Relaxed structures: Fe(110) on SrMoO4(112) (scheelite structure)

The metal film is strained to fit the substrate, and the learned potential PET-MAD placed it. DFT then relaxed the substrate's upper half and the film's two nearest planes, with the rest of the film rigid.

The interface (36 Fe, 6 Mo, 24 O and 6 Sr atoms), relaxed in r2SCAN+rVV10:
72
Lattice="0 7.0613 0 -7.6151 0 0 0 0 27.3189" pbc="T T F"
O -1.672 6.29 5.5
O -1.371 2.441 6.339
O -7.15 4.608 6.569
O -6.095 1.98 6.823
Sr -3.707 2.868 7.239
Mo -7.544 3.004 7.159
Mo -1.956 6.493 7.163
O -3.451 0.44 7.301
Sr -5.834 6.58 7.258
O -2.409 4.9 7.852
O -0.489 0.089 7.988
O -5.301 4.401 8.649
O -0.297 3.024 8.914
O -5.249 0.282 9.538
O -3.442 2.499 9.691
O -2.374 6.943 10.152
Mo -3.808 0.902 10.372
Sr 0 0.902 10.372
Mo -5.711 4.433 10.372
Sr -1.904 4.433 10.372
O -7.094 5.497 10.549
O -6.141 2.869 11.103
O -4.299 4.995 11.29
O -1.539 2.166 11.977
O -4.266 0.977 12.076
O -1.247 5.638 12.582
Sr -3.576 6.048 13.435
Sr -5.51 2.648 13.546
Mo -1.757 2.389 13.762
O -7.231 0.641 13.957
Mo -0.098 5.873 13.975
O -3.088 3.657 14.133
O -5.934 5.257 14.085
O -0.297 3.527 14.245
O -3.072 1.218 14.702
O -1.781 6.085 15.12
Fe -5.771 5.489 16.05
Fe -6.799 0.742 16.063
Fe -0.251 2.987 16.11
Fe -4.298 0.826 16.243
Fe -1.743 0.786 16.213
Fe -2.872 3.178 16.191
Fe -3.309 5.529 16.425
Fe -5.319 3.095 16.538
Fe -0.667 5.375 16.458
Fe -0.962 1.932 18.242
Fe -6.857 4.273 18.224
Fe -5.148 6.638 18.233
Fe -6.054 1.872 18.302
Fe -3.495 1.945 18.277
Fe -4.311 4.321 18.299
Fe -1.788 4.25 18.267
Fe -2.589 6.679 18.322
Fe -0.041 6.681 18.272
Fe -6.856 0.757 20.267
Fe -4.317 0.757 20.267
Fe -1.779 0.757 20.267
Fe -5.163 3.111 20.267
Fe -2.625 3.111 20.267
Fe -0.087 3.111 20.267
Fe -6.009 5.464 20.267
Fe -3.471 5.464 20.267
Fe -0.933 5.464 20.267
Fe -6.009 1.934 22.285
Fe -3.471 1.934 22.285
Fe -0.933 1.934 22.285
Fe -6.855 4.287 22.285
Fe -4.317 4.287 22.285
Fe -1.779 4.287 22.285
Fe -5.163 6.641 22.285
Fe -2.625 6.641 22.285
Fe -0.087 6.641 22.285

The strained film alone (36 Fe atoms), relaxed in r2SCAN+rVV10:
36
Lattice="0 7.0613 0 -7.6151 0 0 0 0 27.3189" pbc="T T F"
Fe -6.855 0.758 16.326
Fe -4.312 0.752 16.322
Fe -1.781 0.756 16.317
Fe -5.171 3.094 16.325
Fe -2.634 3.099 16.338
Fe -0.097 3.108 16.341
Fe -5.992 5.471 16.345
Fe -3.455 5.474 16.331
Fe -0.92 5.482 16.329
Fe -6.006 1.936 18.273
Fe -3.469 1.927 18.279
Fe -0.933 1.928 18.276
Fe -6.852 4.286 18.277
Fe -4.314 4.285 18.265
Fe -1.776 4.285 18.268
Fe -5.16 6.646 18.28
Fe -2.623 6.639 18.275
Fe -0.084 6.637 18.274
Fe -6.856 0.757 20.267
Fe -4.317 0.757 20.267
Fe -1.779 0.757 20.267
Fe -5.163 3.111 20.267
Fe -2.625 3.111 20.267
Fe -0.087 3.111 20.267
Fe -6.009 5.464 20.267
Fe -3.471 5.464 20.267
Fe -0.933 5.464 20.267
Fe -6.009 1.934 22.285
Fe -3.471 1.934 22.285
Fe -0.933 1.934 22.285
Fe -6.855 4.287 22.285
Fe -4.317 4.287 22.285
Fe -1.779 4.287 22.285
Fe -5.163 6.641 22.285
Fe -2.625 6.641 22.285
Fe -0.087 6.641 22.285

The substrate's slab alone (6 Mo, 24 O and 6 Sr atoms), relaxed in r2SCAN+rVV10:
36
Lattice="0 7.0613 0 -7.6151 0 0 0 0 27.3189" pbc="T T F"
O -1.672 6.29 5.5
O -1.371 2.441 6.339
O -7.15 4.608 6.569
O -6.095 1.98 6.823
Sr -3.707 2.868 7.239
Mo -7.544 3.004 7.159
Mo -1.956 6.493 7.163
O -3.451 0.44 7.301
Sr -5.834 6.58 7.258
O -2.409 4.9 7.852
O -0.489 0.089 7.988
O -5.301 4.401 8.649
O -0.297 3.024 8.914
O -5.249 0.282 9.538
O -3.442 2.499 9.691
O -2.374 6.943 10.152
Mo -3.808 0.902 10.372
Sr 0 0.902 10.372
Mo -5.711 4.433 10.372
Sr -1.904 4.433 10.372
O -7.131 5.461 10.598
O -6.075 2.84 11.068
O -4.269 5.052 11.204
O -1.607 2.312 11.831
O -4.216 0.934 12.095
O -1.408 5.247 12.756
O -7.106 0.436 12.896
Sr -5.809 2.469 13.512
O -6.063 4.898 13.454
Sr -3.68 5.816 13.484
Mo -1.973 2.331 13.586
Mo -7.559 5.904 13.586
O -3.421 3.356 13.923
O -2.367 0.728 14.176
O -0.532 2.893 14.406
O -0.235 6.108 15.246

The strained film alone (36 Fe atoms), relaxed in r2SCAN+rVV10:
36
Lattice="0 7.0613 0 -7.6151 0 0 0 0 27.3189" pbc="T T F"
Fe -6.415 1.623 17.6
Fe -3.877 1.623 17.6
Fe -1.339 1.623 17.6
Fe -7.262 3.977 17.6
Fe -4.723 3.977 17.6
Fe -2.185 3.977 17.6
Fe -5.569 6.33 17.6
Fe -3.031 6.33 17.6
Fe -0.493 6.33 17.6
Fe -7.252 0.439 19.554
Fe -4.713 0.439 19.554
Fe -2.175 0.439 19.554
Fe -5.559 2.793 19.554
Fe -3.021 2.793 19.554
Fe -0.483 2.793 19.554
Fe -6.405 5.147 19.554
Fe -3.867 5.147 19.554
Fe -1.329 5.147 19.554
Fe -6.414 1.622 21.55
Fe -3.876 1.622 21.55
Fe -1.338 1.622 21.55
Fe -7.261 3.975 21.55
Fe -4.722 3.975 21.55
Fe -2.184 3.975 21.55
Fe -5.568 6.329 21.55
Fe -3.03 6.329 21.55
Fe -0.492 6.329 21.55
Fe -7.261 0.445 23.569
Fe -4.722 0.445 23.569
Fe -2.184 0.445 23.569
Fe -5.568 2.799 23.569
Fe -3.03 2.799 23.569
Fe -0.492 2.799 23.569
Fe -6.414 5.152 23.569
Fe -3.876 5.152 23.569
Fe -1.338 5.152 23.569
